Relaxed surfaces of TaZrPd6 (P63/mmc)

Miller indices refer to the conventional cell with roughly a = 5.6 Å, c = 9.3 Å. A slab's termination, or an adsorbate's site, needn't be the most stable one. Unless it was free, the lattice is the bulk crystal's, which may come from another functional.

A (0001) slab (24 Pd, 4 Ta and 4 Zr atoms), relaxed in r2SCAN with the first 16 atoms held:
32
Lattice="5.5737 0 0 -2.7868 4.8269 0 0 0 31.2209" pbc="T T F"
Pd 0 1.597 12.135
Zr 2.787 1.609 12.135
Pd -1.404 4.028 12.135
Pd 1.404 4.028 12.135
Ta 0 0 14.452
Pd 2.787 0 14.452
Pd -1.393 2.413 14.452
Pd 1.393 2.413 14.452
Pd 1.383 0.799 16.769
Pd 4.191 0.799 16.769
Zr 0 3.218 16.769
Pd 2.787 3.23 16.769
Ta 0 0 19.086
Pd 2.787 0 19.086
Pd -1.393 2.413 19.086
Pd 1.393 2.413 19.086
Pd 1.369 0.79 7.556
Pd 4.205 0.79 7.556
Zr 0 3.218 7.58
Pd 2.787 3.246 7.556
Ta 0 0 9.743
Pd -1.392 2.414 9.822
Pd 1.392 2.414 9.822
Pd 0 4.825 9.822
Pd 0 1.603 21.37
Pd -1.398 4.025 21.37
Pd 1.398 4.025 21.37
Zr 2.787 1.609 21.618
Ta 0 0 23.484
Pd 2.787 0.006 23.775
Pd 1.399 2.41 23.775
Pd 4.175 2.41 23.775

A (10-10) slab (36 Pd, 6 Ta and 6 Zr atoms), relaxed in r2SCAN with the first 16 atoms held:
48
Lattice="5.5737 0 0 0 9.2691 0 0 0 28.6823" pbc="T T F"
Pd 1.383 2.317 12.327
Pd 4.191 2.317 12.327
Ta 0 0 13.125
Pd 2.787 0 13.125
Ta 0 4.635 13.125
Pd 2.787 4.635 13.125
Pd 1.383 6.952 13.924
Pd 4.191 6.952 13.924
Pd 0 2.317 14.723
Zr 2.787 2.317 14.734
Pd 1.393 0 15.539
Pd 4.18 0 15.539
Pd 1.393 4.635 15.539
Pd 4.18 4.635 15.539
Zr 0 6.952 16.343
Pd 2.787 6.952 16.355
Pd 1.417 2.317 7.483
Pd 4.156 2.317 7.483
Pd 0 0.01 8.28
Pd 0 4.624 8.28
Ta 2.787 0.116 8.485
Ta 2.787 4.518 8.485
Pd 1.422 6.952 8.961
Pd 4.152 6.952 8.961
Zr 0 2.317 9.712
Pd 2.787 2.317 9.981
Pd 1.38 0 10.735
Pd 4.194 0 10.735
Pd 1.38 4.635 10.735
Pd 4.194 4.635 10.735
Zr 2.787 6.952 11.313
Pd 0 6.952 11.495
Pd 1.393 2.317 17.189
Pd 4.181 2.317 17.189
Pd 0 0.014 17.924
Pd 0 4.621 17.924
Ta 2.787 0.03 18.085
Ta 2.787 4.604 18.085
Pd 1.411 6.952 18.723
Pd 4.163 6.952 18.723
Zr 0 2.317 19.664
Pd 2.787 2.317 19.661
Pd 1.406 4.636 20.339
Pd 4.168 4.636 20.339
Pd 1.406 9.268 20.339
Pd 4.168 9.268 20.339
Pd 0 6.952 21.052
Zr 2.787 6.952 21.055

A (10-11) slab (36 Pd, 6 Ta and 6 Zr atoms), relaxed in r2SCAN with the first 16 atoms held:
48
Lattice="5.5737 0 0 2.7868 10.4506 0 0 0 26.4218" pbc="T T F"
Pd 1.404 3.568 11.781
Pd 4.17 3.568 11.781
Pd 1.393 0.766 12.143
Pd 4.18 0.766 12.143
Ta 2.787 5.992 12.143
Pd 5.574 5.992 12.143
Pd 4.17 8.416 12.505
Pd 6.977 8.416 12.505
Pd 5.574 2.445 13.938
Zr 2.787 2.45 13.927
Pd 1.393 4.877 14.284
Pd 4.18 4.877 14.284
Ta 2.787 10.102 14.284
Pd 5.574 10.102 14.284
Pd 2.787 7.309 14.63
Zr 5.574 7.304 14.641
Pd 4.188 5.984 7.563
Pd 6.959 5.984 7.563
Pd 1.412 3.039 7.916
Pd 4.161 3.039 7.916
Pd 2.787 8.312 7.864
Ta 5.574 8.279 8.111
Pd 1.401 0.227 8.18
Pd 4.173 0.227 8.18
Zr 5.574 4.688 9.459
Pd 2.787 4.745 9.67
Ta 2.787 1.967 9.871
Pd 5.574 1.881 10.015
Pd 4.175 7.139 10.059
Pd 6.973 7.139 10.059
Zr 2.787 9.595 10.204
Pd 5.574 9.564 10.4
Pd 1.376 1.302 16.088
Pd 4.197 1.302 16.088
Pd 2.787 3.746 16.426
Pd 4.166 8.994 16.429
Pd 6.981 8.994 16.429
Ta 5.574 3.663 16.565
Pd 4.183 6.161 16.785
Pd 6.964 6.161 16.785
Pd 2.787 0.129 18.205
Zr 5.574 0.175 18.341
Ta 5.574 7.881 18.387
Pd 2.787 7.811 18.525
Pd 1.386 2.619 18.579
Pd 4.187 2.619 18.579
Zr 2.787 5.018 18.868
Pd 5.574 5.044 18.879

A (20-21) slab (60 Pd, 10 Ta and 10 Zr atoms), relaxed in r2SCAN with the first 32 atoms held:
80
Lattice="5.5737 0 0 2.7868 19.1563 0 0 0 25.7163" pbc="T T F"
Ta 2.787 3.269 11.21
Pd 5.574 3.269 11.21
Pd 4.18 12.847 11.21
Pd 6.967 12.847 11.21
Pd 2.787 0.624 12.171
Zr 5.574 0.621 12.183
Pd 4.17 10.197 12.188
Pd 6.977 10.197 12.188
Ta 2.787 7.754 12.377
Pd 5.574 7.754 12.377
Pd 4.18 17.332 12.377
Pd 6.967 17.332 12.377
Pd 1.404 5.31 12.566
Pd 4.17 5.31 12.566
Pd 2.787 14.884 12.583
Zr 5.574 14.887 12.572
Pd 1.393 2.661 13.545
Pd 4.18 2.661 13.545
Ta 2.787 12.239 13.545
Pd 5.574 12.239 13.545
Pd 1.383 0.011 14.524
Pd 4.191 0.011 14.524
Pd 2.787 9.594 14.507
Zr 5.574 9.591 14.518
Pd 1.393 7.146 14.713
Pd 4.18 7.146 14.713
Ta 2.787 16.724 14.713
Pd 5.574 16.724 14.713
Zr 2.787 4.7 14.908
Pd 5.574 4.697 14.919
Pd 4.17 14.28 14.902
Pd 6.977 14.28 14.902
Pd 4.197 11.486 7.534
Pd 6.95 11.486 7.534
Pd 5.574 1.798 7.632
Zr 2.787 1.859 7.651
Pd 2.787 9.05 7.696
Pd 4.203 18.501 7.709
Pd 6.944 18.501 7.709
Pd 1.377 6.698 7.908
Pd 4.197 6.698 7.908
Ta 5.574 9.049 7.949
Pd 5.574 16.065 7.932
Zr 2.787 16.137 7.957
Pd 2.787 13.565 8.793
Pd 1.413 3.883 8.859
Pd 4.161 3.883 8.859
Ta 5.574 13.376 8.925
Zr 2.787 10.825 9.68
Pd 1.41 1.208 9.873
Pd 4.164 1.208 9.873
Pd 5.574 10.805 9.921
Ta 5.574 17.94 9.89
Zr 5.574 5.914 10.069
Pd 1.41 8.366 10.097
Pd 4.164 8.366 10.097
Pd 2.787 17.917 10.054
Pd 2.787 5.912 10.234
Pd 4.178 15.488 10.233
Pd 6.97 15.488 10.233
Pd 2.787 2.073 15.841
Pd 4.16 11.661 15.824
Pd 6.988 11.661 15.824
Ta 5.574 1.994 15.96
Ta 5.574 6.449 16.862
Pd 1.37 8.945 16.904
Pd 4.203 8.945 16.904
Pd 2.787 18.473 16.864
Zr 5.574 18.56 16.932
Pd 2.787 6.539 17.035
Pd 4.161 16.077 17.006
Pd 6.987 16.077 17.006
Pd 1.397 4.138 17.231
Pd 4.176 4.138 17.231
Pd 5.574 13.574 17.214
Zr 2.787 13.652 17.318
Ta 5.574 10.985 17.901
Pd 1.379 1.427 18.077
Pd 4.195 1.427 18.077
Pd 2.787 11.049 18.113
